Relaxed surfaces of AlAs (F-43m)

Miller indices refer to the conventional cell with roughly a = 5.7 Å. A slab's termination, or an adsorbate's site, needn't be the most stable one. Unless it was free, the lattice is the bulk crystal's, which may come from another functional.

A (110) slab (8 Al and 8 As atoms), relaxed in PBEsol:
16
Lattice="4.0129 0 0 0 5.6752 0 0 0 27.9653" pbc="T T F"
As 2.006 1.52 6.739
Al 0 0.371 7.47
Al 2.006 2.739 8.874
As 0 4.161 8.995
As 2.006 1.362 10.942
Al 0 5.605 11.005
Al 2.006 2.765 12.958
As 0 4.182 13.001
As 2.006 1.345 14.964
Al 0 5.602 15.008
Al 2.006 2.767 16.96
As 0 4.2 17.024
As 2.006 1.324 18.97
Al 0 5.577 19.091
Al 2.006 3.208 20.495
As 0 4.357 21.227

A (311) slab (18 Al and 18 As atoms), relaxed in PBEsol with the first 12 atoms held:
36
Lattice="6.9506 0 0 2.3169 7.6842 0 0 0 28.0368" pbc="T T F"
Al 4.634 0.699 12.093
Al 5.792 4.541 12.093
As 2.317 1.397 12.521
As 3.475 5.239 12.521
Al 2.317 3.493 13.805
Al 3.475 7.335 13.805
As 5.792 0.349 14.232
As 6.951 4.191 14.232
Al 5.792 2.445 15.516
Al 6.951 6.287 15.516
As 3.475 3.144 15.943
As 4.634 6.986 15.943
As 4.347 0.74 7.145
As 5.516 4.663 7.156
Al 6.642 0.837 7.712
Al 7.37 3.308 7.702
Al 4.565 2.804 8.497
Al 5.838 6.627 8.559
As 2.317 3.542 9.194
As 3.504 7.285 9.172
Al 1.134 1.742 10.393
Al 2.251 5.63 10.422
As 5.737 2.46 10.772
As 6.889 6.307 10.811
Al 2.351 1.395 17.18
Al 3.462 5.234 17.223
As 6.985 2.127 17.59
As 8.096 5.904 17.784
Al 6.034 0.381 18.969
Al 6.966 4.071 19.063
As 3.671 1.011 19.287
As 4.582 4.898 19.47
Al 2.985 3.151 20.135
Al 4.281 7.242 20.141
As 7.106 0.72 21.212
As 7.799 3.131 21.238
